Relaxed structures: amorphous SiO2/HfO2 with an oxide layer of 75% Mo and 25% Ac

Each slab has the added oxide between SiO2 below and HfO2 above. Learned potentials melted, quenched and relaxed it. DFT then relaxed only its middle, for up to 12 steps.

A slab (Ac2Hf24Mo6O117Si24), relaxed in r2SCAN:
173
Lattice="10.5 0 0 0 10.5 0 0 0 31" pbc="T T F"
O 8.393 4.509 5.328
O 8.244 7.063 5.318
O 7.973 9.884 5.403
O 0.347 5.81 5.54
O 7.394 2.097 5.67
O 5.726 4.216 5.803
O 3.001 4.612 5.832
Si 9.213 5.822 5.855
O 9.852 1.128 6.006
Si 7.237 3.66 6.107
Si 8.248 0.815 6.179
O 0.649 3.451 6.25
Si 8.273 8.459 6.16
Si 1.443 4.853 6.343
O 4.195 2.248 6.439
Si 4.308 3.884 6.527
O 9.821 8.393 6.596
Si 0.405 1.994 6.887
O 1.873 1.411 7.137
O 1.326 9.439 7.407
Si 3.43 1.327 7.527
O 9.158 5.789 7.481
O 7.431 8.527 7.575
O 3.8 10.243 7.632
O 7.784 0.582 7.733
O 7.485 3.846 7.72
O 1.698 5.361 7.873
Si 0.031 8.687 7.999
O 4.382 4.26 8.13
O 3.086 7.684 8.194
O 10.147 2.132 8.282
Si 2.68 9.255 8.254
Si 8.338 4.94 8.578
Si 7.905 9.722 8.614
Si 1.965 6.646 8.812
O 0.535 7.417 8.87
O 9.495 9.501 8.943
O 3.798 1.893 8.999
Si 4.314 3.385 9.495
O 9.314 4.071 9.574
O 7.777 6.013 9.647
Si 9.797 2.556 9.773
O 2.367 9.593 9.824
O 6.985 9.699 9.914
O 5.712 3.83 10.295
O 2.138 6.253 10.357
O 8.639 1.681 10.511
O 0.641 2.316 10.685
O 3.437 3.966 10.768
Si 8.44 6.327 11.13
O 10.054 5.987 11.262
O 8.417 7.945 11.274
Si 7.296 9.081 11.394
Si 2.135 9.265 11.388
Si 4.823 4.567 11.515
Si 1.024 6.55 11.52
O 0.992 8.164 11.711
O 4.67 6.165 11.798
O 5.977 8.441 12.008
O 1.704 0.179 12.102
Si 8.404 1.306 12.084
Si 0.866 1.587 12.118
O 3.471 8.677 12.087
O 7.668 5.565 12.281
O 7.859 10.311 12.268
Si 4.702 7.622 12.556
O 9.891 1.413 12.78
O 7.372 2.345 12.768
O 1.642 5.736 12.818
O 5.182 3.856 12.906
O 1.778 2.58 13.045
O 4.916 1.212 13.341
Si 5.855 2.46 13.45
Mo 1.608 4.226 13.904
O 4.579 7.675 14.143
Ac 8.12 4.979 14.503
Ac 3.66 10.066 14.576
O 0.068 4.151 14.662
O 6.356 9.439 14.941
O 6.316 2.966 14.956
O 9.716 6.882 14.969
O 2.777 4.367 15.089
O 1.384 8.65 15.289
O 6.711 6.61 15.526
O 2.209 0.834 16.037
Mo 5.962 8.144 15.989
Mo 0.011 7.959 16.124
O 5.053 1.059 16.314
O 9.268 9.159 16.614
Mo 6.385 2.091 16.685
O 7.798 3.825 16.777
O 4.343 8.517 16.775
O 7.745 0.981 16.876
O 0.446 6.923 17.517
O 6.707 8.663 17.589
Mo 2.019 0.734 17.775
O 1.287 2.36 18.044
O 5.885 5.578 17.99
O 0.997 9.783 17.988
O 6.015 2.835 18.224
O 8.536 6.021 18.227
Mo 7.403 4.686 18.329
Hf 8.295 10.015 18.288
O 3.641 0.254 18.438
Hf 4.982 9.11 18.947
O 9.546 0.732 19.238
O 8.875 3.648 19.358
O 9.071 8.458 19.419
O 6.588 10.429 19.416
Hf 10.249 6.364 19.481
O 3.715 7.652 19.578
O 3.553 4.626 19.846
Hf 0.221 2.608 19.905
Hf 4.982 5.953 19.92
O 1.484 0.833 19.952
O 0.776 4.7 20.005
O 6.216 7.716 20.041
O 1.06 7.755 20.106
Hf 0.298 9.663 20.107
O 6.69 4.805 20.202
O 4.336 9.967 20.895
O 9.012 6.14 21.083
Hf 6.155 0.68 21.302
O 7.233 2.261 21.285
Hf 8.2 3.901 21.32
Hf 7.766 7.962 21.328
Hf 2.907 0.923 21.429
O 1.924 2.72 21.392
Hf 2.425 4.64 21.424
Hf 2.693 7.838 21.419
O 9.45 9.72 21.543
O 4.581 2.028 21.679
O 9.894 2.706 21.712
O 4.141 6.228 21.773
O 1.784 9.629 21.763
O 1.465 6.378 22.218
O 6.827 9.504 22.217
O 6.7 6.882 22.822
O 8.982 7.874 23.131
O 8.491 4.032 23.308
O 3.282 4.328 23.374
Hf 9.707 9.858 23.448
O 3.3 0.949 23.534
O 5.913 0.947 23.483
O 8.62 1.051 23.512
O 5.81 4.394 23.493
O 3.35 7.798 23.498
O 0.528 4.421 23.717
Hf 10.359 6.417 23.7
Hf 4.79 2.675 23.87
Hf 4.896 6.208 23.9
O 0.6 0.762 24.041
Hf 9.958 2.619 23.977
O 0.622 8.366 24.247
Hf 4.697 9.888 24.213
Hf 7.471 7.63 24.571
O 5.495 8.156 24.702
Hf 7.382 4.322 24.895
O 8.775 6.054 24.907
Hf 7.25 1.008 25.048
Hf 2.076 4.424 25.019
O 8.21 9.529 25.01
Hf 2.175 1.144 25.181
Hf 2.316 7.771 25.157
O 3.423 2.745 25.41
O 6.144 2.761 25.378
O 3.501 6.036 25.419
O 6.345 5.996 25.397
O 8.619 2.678 25.529
O 1.046 6.179 25.461
O 0.945 2.754 25.582
O 2.877 9.726 25.605
O 5.634 0.065 25.788

A slab (Ac2Hf24Mo6O117Si24), relaxed in r2SCAN:
173
Lattice="10.5 0 0 0 10.5 0 0 0 31" pbc="T T F"
O 4.413 2.258 5.468
O 3.94 5.146 5.519
O 2.058 3.404 5.657
O 4.41 7.723 5.773
O 2.868 0.084 5.929
O 1.858 6.798 5.928
O 5.436 10.142 5.86
Si 3.628 3.621 6.002
O 9.622 7.086 5.976
O 7.02 7.79 6.134
Si 4.308 0.776 6.217
O 0.536 1.276 6.166
Si 3.434 6.524 6.254
O 0.703 9.109 6.347
Si 5.616 8.594 6.423
O 10.113 3.799 6.498
Si 0.883 2.815 6.586
O 7.891 5.193 6.607
Si 0.564 7.515 6.604
Si 8.194 6.815 6.728
Si 1.424 10.497 6.666
O 8.135 2.381 7.319
Si 8.693 3.921 7.271
O 3.928 3.719 7.591
O 4.317 1.161 7.809
O 3.536 6.479 7.864
O 5.439 8.671 8.04
O 1.507 2.741 8.103
O 0.491 7.145 8.201
O 1.609 0.13 8.287
O 6.822 0.281 8.337
O 8.406 7.182 8.308
Si 4.563 2.6 8.546
Si 7.302 1.797 8.603
O 6.127 2.892 8.643
O 8.848 4.271 8.832
Si 1.221 1.483 9.09
Si 9.74 7.282 9.247
Si 6.03 9.64 9.191
O 10.139 1.55 9.323
Si 3.643 6.55 9.447
O 5.216 6.604 9.924
O 9.882 8.749 9.935
O 4.085 2.662 10.059
O 2.751 7.78 10.096
O 7.816 1.717 10.15
O 3.026 5.229 10.162
O 7.099 8.945 10.195
O 4.824 10.139 10.17
Si 8.806 4.689 10.379
O 9.672 6.11 10.413
O 1.875 1.558 10.572
Si 9.327 1.806 10.7
O 7.27 5.01 10.791
O 9.493 3.396 11.169
Si 6.025 5.963 11.208
Si 3.172 2.226 11.299
Si 9.974 9.351 11.437
O 9.816 0.481 11.578
Si 2.378 7.972 11.676
Si 3.274 5.094 11.774
Si 7.095 8.695 11.802
Si 4.576 10.137 11.79
O 4.879 5.179 12.042
O 0.873 8.638 12.017
O 2.783 3.576 12.145
O 6.605 7.191 12.096
O 3.947 1.093 12.172
O 3.49 9.005 12.243
O 8.681 8.756 12.268
O 2.484 6.458 12.358
O 6.033 9.759 12.448
O 7.806 2.324 13.306
O 8.233 5.083 13.576
Mo 8.218 3.536 14.431
Ac 9.872 6.842 14.441
O 3.984 4.755 14.69
O 9.891 3.425 14.955
O 8.549 8.964 15.028
O 1.48 5.709 15.241
O 8.626 1.223 15.852
Mo 2.794 4.746 15.893
O 5.878 1.418 16.029
O 7.163 3.728 16.022
O 5.023 7.469 16.02
O 2.067 3.152 16.073
O 0.738 8.168 16.132
O 8.64 6.382 16.246
Mo 8.383 10.06 16.376
O 1.871 0.112 16.915
Ac 0.192 2.091 17.069
O 4.417 3.451 17.104
Mo 5.795 2.475 17.346
O 6.928 9.911 17.322
Hf 7.924 5.098 17.433
Mo 1.47 9.018 17.46
O 9.803 9.961 17.512
O 3.226 5.656 17.568
Mo 4.707 7.11 17.625
O 3.029 8.212 17.734
O 5.959 5.755 17.917
O 9.633 4.15 17.951
O 6.959 3.484 18.584
O 5.448 8.368 18.625
O 5.401 1.369 18.826
O 0.823 8.823 19.201
O 0.512 1.064 19.306
O 0.997 6.228 19.384
O 8.138 8.708 19.397
O 8.099 0.838 19.456
O 8.128 5.793 19.457
Hf 6.447 9.989 19.52
Hf 2.751 5.137 19.684
O 1.338 3.654 19.776
Hf 10.038 4.863 19.795
O 4.388 6.435 19.835
Hf 9.697 10.003 19.796
O 4.158 3.69 20.014
Hf 5.937 4.827 19.962
O 4.527 10.076 20.327
Hf 4.625 1.721 20.835
Hf 0.891 2.049 20.951
Hf 7.96 2.095 21.044
O 9.585 3.293 20.952
Hf 8.056 7.368 20.972
O 6.333 3.233 21.129
Hf 1.024 7.513 21.052
Hf 4.46 8.148 21.099
O 6.443 8.615 21.194
O 9.796 8.592 21.283
O 6.391 0.743 21.445
O 2.731 1.335 21.37
O 2.59 8.616 21.367
O 9.749 0.768 21.497
O 2.473 5.873 21.493
O 6.456 5.992 21.477
O 9.797 6.061 21.465
O 1.013 1.963 23.116
O 4.514 1.96 23.114
O 8.015 1.96 23.114
O 1.013 7.213 23.124
O 4.513 7.211 23.119
O 8.018 7.21 23.121
O 1.016 4.687 23.316
O 4.514 4.686 23.315
O 8.017 4.685 23.314
O 1.016 9.935 23.313
O 4.516 9.935 23.311
O 8.02 9.934 23.314
Hf 2.766 0.55 23.599
Hf 6.268 0.548 23.598
Hf 9.767 0.55 23.601
Hf 2.765 5.801 23.607
Hf 6.267 5.799 23.605
Hf 9.766 5.801 23.608
Hf 1.015 3.213 24.702
Hf 4.515 3.211 24.7
Hf 8.016 3.211 24.7
Hf 1.016 8.466 24.706
Hf 4.516 8.464 24.703
Hf 8.018 8.463 24.704
O 2.768 1.919 25.07
O 6.266 1.919 25.068
O 9.763 1.918 25.073
O 2.764 4.359 25.13
O 6.266 4.359 25.128
O 9.766 4.358 25.13
O 2.771 7.17 25.078
O 6.263 7.171 25.073
O 9.764 7.168 25.082
O 2.765 9.612 25.126
O 6.267 9.612 25.125
O 9.768 9.61 25.129

A slab (Ac2Hf24Mo6O117Si24), relaxed in r2SCAN:
173
Lattice="10.5 0 0 0 10.5 0 0 0 31" pbc="T T F"
O 0.461 9.756 5.402
O 0.655 1.933 5.507
O 9.621 7.134 5.597
O 3.019 0.403 5.835
O 9.746 4.379 5.901
Si 1.363 0.512 6.011
Si 9.87 8.713 6.095
O 8.379 9.39 6.085
Si 10.28 2.947 6.492
Si 9.252 5.818 6.545
O 5.738 10.232 6.514
Si 4.124 10.233 6.892
O 8.962 2.128 7.03
O 7.651 5.815 6.95
O 4.944 6.432 7.028
O 3.642 8.702 6.953
Si 7.14 9.61 7.142
O 2.16 6.698 7.491
O 0.056 8.493 7.548
O 1.25 0.537 7.628
Si 6.43 6.566 7.743
Si 3.674 7.267 7.663
O 0.745 3.134 7.807
O 6.796 8.162 7.806
O 10.139 5.967 7.901
Si 0.728 7.141 8.144
O 7.773 0.113 8.256
O 4.055 0.388 8.386
Si 8.644 1.46 8.482
Si 0.999 1.764 8.664
O 10.045 1.386 9.338
O 6.143 5.999 9.264
O 3.961 7.389 9.258
O 7.579 2.375 9.353
O 2.334 1.912 9.593
O 0.798 7.352 9.721
Si 3.715 1.014 9.811
Si 5.125 6.838 10.24
O 5.132 1.678 10.292
Si 6.639 2.169 10.666
O 3.324 10.401 10.911
O 5.76 8.105 11.034
O 0.185 5.18 11.134
Si 0.402 6.825 11.183
O 4.622 5.811 11.392
O 6.34 3.508 11.532
O 7.563 1.257 11.693
O 9.496 7.521 11.697
O 1.594 7.192 12.144
O 9.303 3.203 12.208
Si 0.196 4.005 12.231
O 7.457 5.84 12.232
O 1.468 3.025 12.29
Si 3.361 10.445 12.534
Mo 6.031 5.003 12.572
Si 5.827 8.418 12.637
O 10.081 0.802 12.713
Si 8.764 1.736 12.69
O 7.404 8.795 12.947
O 3.516 1.479 13.012
O 4.679 9.56 12.97
Si 8.882 8.129 13.058
O 1.925 9.91 13.09
O 3.7 4.101 13.152
Si 2.733 2.855 13.363
O 5.405 7.142 13.544
Ac 3.076 6.319 13.578
O 0.355 4.81 13.698
Si 0.461 10.33 13.709
O 9.973 9.054 13.774
O 8.14 1.875 14.198
O 6.09 4.614 14.227
O 8.799 6.978 14.294
O 2.113 2.825 14.886
O 8.578 4.318 15.003
Mo 9.811 5.649 14.96
O 1.028 6.832 15.022
O 0.685 0.443 15.159
O 3.893 0.224 15.528
Si 8.341 2.757 15.536
O 9.668 2.408 16.344
O 3.165 5.901 16.307
Hf 1.092 2.02 16.353
O 7.049 2.706 16.493
O 10.185 5.609 16.646
Mo 1.776 6.921 16.747
O 10.487 8.197 16.865
O 2.751 8.347 16.927
O 7.794 7.154 16.954
Mo 3.905 0.504 17.176
O 4.707 2.139 17.323
Ac 5.212 7.122 17.424
O 2.12 0.572 17.6
Si 6.006 3.119 17.645
O 1.541 3.4 17.839
O 5.551 4.67 17.784
Mo 9.105 7.878 17.848
O 5.066 9.783 17.803
O 8.472 9.507 18.121
O 8.547 4.27 18.19
O 1.445 6.343 18.422
O 6.42 2.849 19.218
Hf 2.006 4.505 19.346
O 9.438 6.652 19.284
O 6.37 8.078 19.378
O 3.782 5.987 19.512
O 3.689 3.397 19.57
O 3.43 8.688 19.64
O 0.097 8.882 19.568
O 3.618 0.673 19.683
O 0.05 1.002 19.724
Mo 8.768 4.778 19.768
O 7.033 0.336 19.858
O 7.059 5.604 19.917
O 0.036 4.297 20.037
Hf 5.231 4.605 20.006
Hf 5.23 9.78 20.012
Hf 1.819 10.021 19.983
Hf 8.967 10.173 20.023
O 8.517 3.307 20.951
Hf 6.892 1.945 21.118
Hf 3.55 2.105 21.147
Hf 3.439 7.308 21.134
Hf 0.018 7.39 21.129
Hf 0.04 2.37 21.188
O 1.841 3.249 21.163
Hf 6.958 7.296 21.167
O 8.642 8.591 21.222
O 1.69 6.082 21.423
O 1.712 8.602 21.446
O 5.321 3.241 21.514
O 5.24 0.712 21.624
O 1.782 0.778 21.602
O 5.213 5.981 21.622
O 8.861 6.043 21.633
O 5.234 8.505 21.559
O 8.793 0.926 21.654
O 0.001 1.935 23.274
O 3.498 1.936 23.271
O 7 1.937 23.272
O 0.004 7.188 23.268
O 3.501 7.187 23.269
O 7.004 7.188 23.268
O 3.501 4.66 23.467
O 6.999 4.66 23.466
O 10.498 4.66 23.468
O 0 9.908 23.468
O 3.5 9.909 23.464
O 7.003 9.912 23.466
Hf 1.75 0.523 23.756
Hf 5.251 0.524 23.753
Hf 8.752 0.525 23.757
Hf 1.75 5.773 23.752
Hf 5.25 5.775 23.753
Hf 8.748 5.773 23.754
Hf -0.001 3.187 24.858
Hf 3.5 3.187 24.856
Hf 6.998 3.187 24.856
Hf 0.001 8.435 24.855
Hf 3.5 8.438 24.854
Hf 7.001 8.438 24.854
O 1.75 1.892 25.229
O 5.25 1.891 25.226
O 8.752 1.893 25.229
O 1.75 7.142 25.223
O 5.253 7.143 25.224
O 8.751 7.142 25.225
O 1.75 4.333 25.279
O 5.25 4.333 25.281
O 8.746 4.333 25.282
O 1.751 9.583 25.281
O 5.25 9.583 25.278
O 8.75 9.584 25.283

A slab (Ac2Hf24Mo6O117Si24), relaxed in r2SCAN:
173
Lattice="10.5 0 0 0 10.5 0 0 0 31" pbc="T T F"
O 3.448 8.718 5.343
O 0.634 7.739 5.497
O 6.03 9.548 5.473
O 8.596 8.468 5.831
O 4.009 0.845 5.939
O 7.993 0.663 6.104
Si 2.166 7.961 6.069
Si 4.506 9.771 6.054
O 9.42 3.087 6.223
Si 7.485 9.611 6.245
O 9.349 5.873 6.314
O 2.666 6.396 6.295
O 3.148 3.468 6.406
Si 9.773 7.464 6.387
O 10.472 0.589 6.489
Si 9.185 1.55 6.782
Si 3.411 1.947 7.002
Si 9.834 4.478 7.028
Si 2.521 4.906 7.003
O 0.948 4.583 7.177
O 1.863 9.152 7.183
Si 1.078 0.036 7.544
O 2.069 1.305 7.66
O 4.611 9.432 7.652
O 7.209 9.273 7.808
O 10.144 7.732 7.964
O 4.399 2.02 8.299
O 8.902 1.745 8.382
O 3.348 5.159 8.36
O 9.188 4.302 8.516
Si 5.838 8.989 8.606
O 0.243 10.16 8.884
O 5.655 7.423 8.995
Si 10.37 8.626 9.275
Si 9.089 2.973 9.459
Si 3.981 1.999 9.857
Si 3.392 4.943 9.963
O 5.88 9.839 9.975
O 1.048 7.877 10.094
O 3.218 3.371 10.24
O 9.057 8.599 10.21
O 3.02 0.792 10.42
O 10.42 2.913 10.423
Si 5.875 6.707 10.436
O 7.85 3.028 10.509
O 7.381 6.123 10.523
O 4.777 5.533 10.56
O 5.336 1.945 10.715
O 2.146 5.611 10.712
O 10.04 5.855 11.071
Si 0.987 6.615 11.12
Si 6.129 9.428 11.526
O 5.712 7.854 11.607
Si 8.522 5.978 11.675
Si 8.908 8.786 11.821
Si 2.583 0.783 12.001
Si 0.151 2.689 12.033
O 7.644 9.733 12.005
O 1.145 1.451 12.222
Si 7.846 3.112 12.15
Si 5.271 1.568 12.287
O 10.264 9.431 12.383
O 8.072 4.684 12.542
O 8.583 7.356 12.53
O 2.396 9.761 12.547
O 5.356 10.453 12.486
O 1.303 7.279 12.578
O 9.188 2.346 12.66
O 3.707 1.717 12.772
O 6.527 2.445 12.847
O 0.815 3.917 12.913
Si 1.138 8.841 13.01
O 3.582 4.414 13.687
Mo 2.094 3.975 14.341
O 0.933 8.886 14.608
O 2.186 2.402 15.064
O 7.686 0.884 15.526
O 5.301 2.521 15.515
O 10.298 0.47 15.812
O 1.92 4.902 15.896
O 9.697 3.147 15.959
O 5.309 10.23 16.029
Mo 1.13 9.787 16.237
O 2.813 8.774 16.264
Mo 6.061 1.336 16.429
O 10.367 6.604 16.408
Mo 8.997 1.746 16.622
O 7.805 5.599 16.899
O 2.223 0.536 17.115
O 7.437 2.197 17.543
O 0.542 8.874 17.541
Hf 3.974 9.87 17.514
Mo 9.18 6.251 17.628
Ac 2.278 6.746 17.617
Ac 1.644 2.917 17.673
O 4.979 1.192 18.049
O 9.963 1.49 18.135
O 8.831 7.96 18.207
O 4.425 8.107 18.22
O 10.311 4.806 18.341
O 3.898 4.674 18.428
O 3.062 2.501 19.662
O 0.777 6.954 19.718
O 3.328 10.016 19.663
O 5.777 6.234 19.934
O 8.666 6.212 19.893
O 8.524 10.12 19.868
O 0.594 2.905 20.017
O 8.539 2.974 20.003
O 5.612 3.203 20.019
Mo 4.584 4.798 20.047
O 3.325 6.534 20.02
Hf 9.707 8.372 20.012
O 0.523 10.028 20.021
O 5.786 9.953 20.058
Hf 4.569 1.212 20.191
Hf 9.727 1.211 20.303
Hf 9.775 4.547 20.326
Hf 4.569 8.239 20.26
Hf 2.026 2.831 21.426
O 3.316 4.524 21.358
Hf 1.85 6.656 21.424
Hf 1.937 9.998 21.44
Hf 7.234 9.978 21.45
Hf 7.165 3.014 21.512
Hf 7.27 6.389 21.477
O 8.352 8.198 21.524
O 3.175 1.136 21.746
O 3.111 8.35 21.681
O 8.343 1.233 21.804
O 0.729 4.83 21.8
O 0.608 1.244 21.926
O 5.837 1.313 21.851
O 8.396 4.689 21.88
O 5.874 4.767 21.941
O 5.875 8.111 21.879
O 0.573 8.24 21.922
O 1.758 2.997 23.581
O 7.008 2.987 23.582
O 1.76 6.485 23.576
O 7.009 6.489 23.579
O 1.76 9.988 23.581
O 7.01 9.983 23.582
O 4.482 2.986 23.775
O 9.73 2.991 23.773
O 4.484 6.486 23.772
O 9.733 6.489 23.769
O 4.484 9.986 23.773
O 9.736 9.992 23.775
Hf 0.348 1.242 24.065
Hf 5.599 1.236 24.066
Hf 0.351 4.74 24.063
Hf 5.599 4.738 24.065
Hf 0.351 8.238 24.06
Hf 5.602 8.236 24.066
Hf 3.014 2.988 25.164
Hf 8.264 2.988 25.166
Hf 3.015 6.486 25.161
Hf 8.267 6.487 25.163
Hf 3.015 9.985 25.163
Hf 8.265 9.986 25.164
O 1.721 1.244 25.535
O 6.971 1.237 25.535
O 1.723 4.744 25.538
O 6.974 4.741 25.535
O 1.724 8.237 25.532
O 6.974 8.238 25.539
O 4.162 1.235 25.588
O 9.412 1.239 25.591
O 4.164 4.737 25.589
O 9.415 4.739 25.588
O 4.164 8.236 25.589
O 9.415 8.237 25.585

A slab (Ac2Hf24Mo6O117Si24), relaxed in r2SCAN:
173
Lattice="10.5 0 0 0 10.5 0 0 0 31" pbc="T T F"
O 0.962 0.732 5.543
O 6.463 9.793 5.49
O 8.982 10.395 5.551
O 8.366 7.775 5.728
O 3.79 0.089 5.771
O 9.45 2.54 5.791
O 7.145 3.904 5.871
O 9.337 5.275 6.101
Si 7.912 9.303 6.069
Si 9.97 1.032 6.151
O 4.889 5.607 6.174
O 4.597 8.189 6.218
Si 5.062 9.721 6.328
Si 2.286 0.317 6.407
O 4.737 3.018 6.414
Si 8.681 3.822 6.439
Si 5.747 4.28 6.605
Si 9.066 6.73 6.782
Si 4.341 6.861 7.079
O 0.046 7.358 7.113
O 1.889 9.407 7.119
O 2.49 1.681 7.281
O 2.732 6.909 7.424
Si 3.699 2.698 7.603
Si 1.471 7.931 7.676
O 7.829 9.237 7.702
O 9.979 0.842 7.767
O 5.452 10.163 7.867
O 8.011 6.479 8.042
O 8.748 3.639 8.058
O 3.157 4.156 8.144
O 6.177 4.528 8.156
O 5.326 6.929 8.388
O 4.516 2.015 8.822
O 0.675 4.201 8.783
Si 6.609 5.971 8.763
Si 6.807 9.943 8.757
O 7.753 0.676 9.301
Si 9.384 0.769 9.264
Si 9.735 3.716 9.319
O 1.313 8.13 9.27
Si 2.154 4.289 9.379
O 9.836 2.195 9.976
O 6.424 9.037 10.013
O 10.097 10.006 10.011
O 2.378 2.938 10.257
O 2.423 5.572 10.314
O 6.804 5.94 10.335
Si 3.889 2.154 10.379
O 9.325 4.841 10.38
Si 0.454 8.7 10.5
O 10.063 7.449 11.046
O 4.836 3.255 11.116
O 3.402 0.96 11.288
O 4.216 8.803 11.448
Si 9.741 5.91 11.539
Si 5.818 8.966 11.517
O 1.505 9.291 11.634
O 7.477 2.407 11.871
Si 2.198 5.637 11.939
Si 6.863 6.168 11.934
O 0.616 5.284 12.175
Ac 1.178 1.532 12.324
O 6.462 7.692 12.252
O 6.331 10.3 12.276
O 9.356 0.429 12.42
O 8.4 5.953 12.449
Si 2.886 8.659 12.351
O 2.555 7.088 12.474
Si 4.71 4.003 12.554
O 3.143 4.538 12.65
O 5.784 5.204 12.623
Mo 7.71 0.976 12.739
O 4.902 3.036 13.796
O 9.536 3.129 13.8
O 3.105 9.268 13.807
O 1.994 1.03 14.382
O 7.622 1.368 14.458
O 0.233 6.67 14.516
O 4.618 0.721 14.791
Si 3.122 0.01 14.885
O 6.928 8.824 15.204
Mo 8.647 3.161 15.285
O 6.853 3.528 15.362
Mo 5.308 2.273 15.521
O 9.134 4.765 16.007
Mo 0.127 5.982 16.045
O 1.405 4.715 16.167
O 6.04 6.44 16.193
O 9.47 2.083 16.421
O 4.024 2.935 16.442
O 3.06 9.984 16.401
Mo 7.006 7.779 16.537
O 6.283 1.359 16.73
O 8.807 7.222 16.794
O 0.785 7.175 17.175
O 8.756 10.014 17.632
O 1.604 1.724 17.842
Hf 2.032 3.648 17.863
O 6.331 8.684 18.037
Hf 10.098 1.063 18.141
O 6.277 3.848 18.225
Hf 9.894 8.369 18.194
O 0.756 9.88 18.151
Hf 6.805 0.212 18.302
Hf 2.812 10.332 18.34
O 4.763 0.619 18.777
O 0.477 4.15 18.89
O 8.178 1.593 18.955
O 3.316 4.211 19.199
O 3.236 8.642 19.387
O 8.556 4.59 19.68
O 8.529 8.193 19.717
Mo 6.857 4.094 19.792
O 0.585 7.802 19.774
O 2.742 0.912 20.195
O 10.291 1.074 20.158
O 6.039 5.533 20.403
O 6.637 10.494 20.395
Hf 4.758 1.061 20.794
O 6.504 2.532 20.791
Hf 10.341 4.543 20.816
Ac 6.039 8.011 20.855
Hf 8.31 1.249 21.007
O 1.497 5.861 21.02
Hf 2.354 7.89 20.973
Hf 3.053 4.546 21.124
Hf 9.825 8.198 21.222
O 1.373 3.199 21.324
Hf 1.309 1.107 21.475
O 3.892 6.523 21.59
O 1.166 9.49 21.574
O 4.031 2.8 21.681
O 9.241 2.912 21.686
O 9.425 6.295 21.684
O 4.315 9.794 21.677
O 8.995 9.969 21.743
O 2.594 1.111 23.303
O 7.847 1.117 23.288
O 2.595 4.6 23.309
O 7.847 4.612 23.289
O 2.597 8.098 23.302
O 7.849 8.11 23.286
O 5.118 1.112 23.486
O 10.372 1.113 23.498
O 5.12 4.61 23.492
O 10.373 4.611 23.501
O 5.121 8.109 23.482
O 10.375 8.113 23.493
Hf 4 2.86 23.788
Hf 9.256 2.863 23.78
Hf 4.002 6.358 23.787
Hf 9.258 6.363 23.776
Hf 4.004 9.859 23.78
Hf 9.259 9.862 23.777
Hf 1.34 1.108 24.889
Hf 6.588 1.113 24.871
Hf 1.338 4.607 24.893
Hf 6.591 4.613 24.874
Hf 1.339 8.108 24.887
Hf 6.591 8.112 24.869
O 7.878 2.866 25.246
O 7.879 6.366 25.24
O 7.878 9.863 25.238
O 0.188 2.86 25.317
O 2.631 2.853 25.267
O 5.439 2.862 25.308
O 0.187 6.363 25.314
O 2.63 6.357 25.262
O 5.44 6.366 25.308
O 0.188 9.86 25.315
O 2.631 9.854 25.25
O 5.44 9.862 25.301
